Relaxed surfaces of InSb2 (P-3m1)

Miller indices refer to the conventional cell with roughly a = 4.3 Å, c = 5.4 Å. A slab's termination, or an adsorbate's site, needn't be the most stable one. Unless it was free, the lattice is the bulk crystal's, which may come from another functional.

A (01-11) slab (5 In and 10 Sb atoms), relaxed in r2SCAN:
15
Lattice="4.2866 0 0 -2.1433 6.6008 0 0 0 26.636" pbc="T T F"
Sb 2.143 2.015 6.979
Sb 0 4.213 7.281
In 2.143 6.473 7.269
In 2.143 1.92 9.939
Sb 0 4.139 10.183
Sb 2.143 6.396 10.388
Sb 2.143 1.984 13.329
In 0 4.176 13.318
Sb 2.143 6.367 13.307
Sb 2.143 1.956 16.248
Sb 0 4.212 16.453
In 2.143 6.431 16.697
In 2.143 1.878 19.366
Sb 0 4.139 19.355
Sb 2.143 6.336 19.657

A (01-12) slab (7 In and 14 Sb atoms), relaxed in r2SCAN:
21
Lattice="4.2866 0 0 0 9.2149 0 0 0 29.024" pbc="T T F"
Sb 2.143 1.207 6.99
In 0 8.875 7.991
Sb 2.143 6.815 8.857
Sb 0 4.628 9.339
In 2.143 2.502 9.555
Sb 0 0.833 10.995
Sb 2.143 7.853 11.56
In 0 5.705 12.005
Sb 2.143 3.922 13.169
Sb 0 1.797 13.71
In 2.143 8.973 14.512
Sb 0 6.935 15.314
Sb 2.143 4.809 15.855
In 0 3.027 17.019
Sb 2.143 0.879 17.464
Sb 0 7.898 18.029
In 2.143 6.23 19.469
Sb 0 4.104 19.685
Sb 2.143 1.917 20.167
In 0 9.071 21.033
Sb 2.143 7.524 22.034

A (02-21) slab (9 In and 18 Sb atoms), relaxed in r2SCAN with the first 11 atoms held:
27
Lattice="4.2866 0 0 -2.1433 11.53 0 0 0 29.5751" pbc="T T F"
Sb 2.143 5.422 11.861
In 0 7.558 12.442
Sb 2.143 9.694 13.023
Sb 2.143 0.255 13.619
In 0 2.391 14.199
Sb 2.143 4.526 14.78
Sb 0 6.617 15.376
In 2.143 8.753 15.957
Sb 0 10.889 16.537
Sb 0 1.45 17.133
In 2.143 3.586 17.714
In 0.003 0.079 7.341
Sb 2.146 2.248 7.582
Sb 0.005 4.188 8.417
In 2.144 6.384 8.987
Sb -0.001 8.407 9.482
Sb 2.148 10.484 10.164
In 2.142 1.173 10.416
Sb -0.002 3.337 11.235
Sb 0.002 5.773 18.238
Sb 2.146 7.851 18.849
In 0 9.981 19.685
Sb -0.005 0.649 19.931
Sb 2.145 2.65 20.609
In -0.001 4.728 21.118
Sb 2.138 7.146 21.701
Sb -0.003 8.942 22.439

A (11-20) slab (16 In and 32 Sb atoms), relaxed in r2SCAN with the first 18 atoms held:
48
Lattice="9.2149 0 0 2.7494 8.7952 0 0 0 31.4864" pbc="T T F"
In 0 0 13.6
Sb 5.075 1.453 13.6
Sb 10.122 2.944 13.6
In 5.982 4.398 13.6
Sb 1.842 5.851 13.6
Sb 6.889 7.342 13.6
Sb 7.131 0.746 15.743
In 2.991 2.199 15.743
Sb 8.066 3.652 15.743
Sb 3.898 5.143 15.743
In 8.973 6.596 15.743
Sb 4.833 8.05 15.743
In 0 0 17.887
Sb 5.075 1.453 17.887
Sb 10.122 2.944 17.887
In 5.982 4.398 17.887
Sb 1.842 5.851 17.887
Sb 6.889 7.342 17.887
Sb 3.521 4.92 7.014
Sb 5.21 8.273 7.014
In 2.991 2.199 7.55
In 5.568 4.802 9.079
In 3.163 8.391 9.079
Sb 5.524 1.925 9.167
Sb 9.673 2.473 9.167
Sb 1.96 5.785 9.268
Sb 6.772 7.408 9.268
In 2.991 2.199 10.86
Sb 6.98 0.85 11.475
Sb 8.217 3.548 11.475
Sb 3.708 4.913 11.493
In 8.973 6.596 11.458
Sb 5.024 8.28 11.493
Sb 6.94 0.516 19.994
In 2.991 2.199 20.028
Sb 8.257 3.882 19.994
Sb 3.747 5.247 20.012
Sb 4.985 7.945 20.012
In 8.973 6.596 20.626
Sb 5.193 1.388 22.219
Sb 10.004 3.01 22.219
Sb 2.291 6.323 22.32
Sb 6.441 6.87 22.32
In 8.801 0.405 22.407
In 6.396 3.993 22.407
In 8.973 6.596 23.936
Sb 6.754 0.523 24.473
Sb 8.443 3.875 24.473
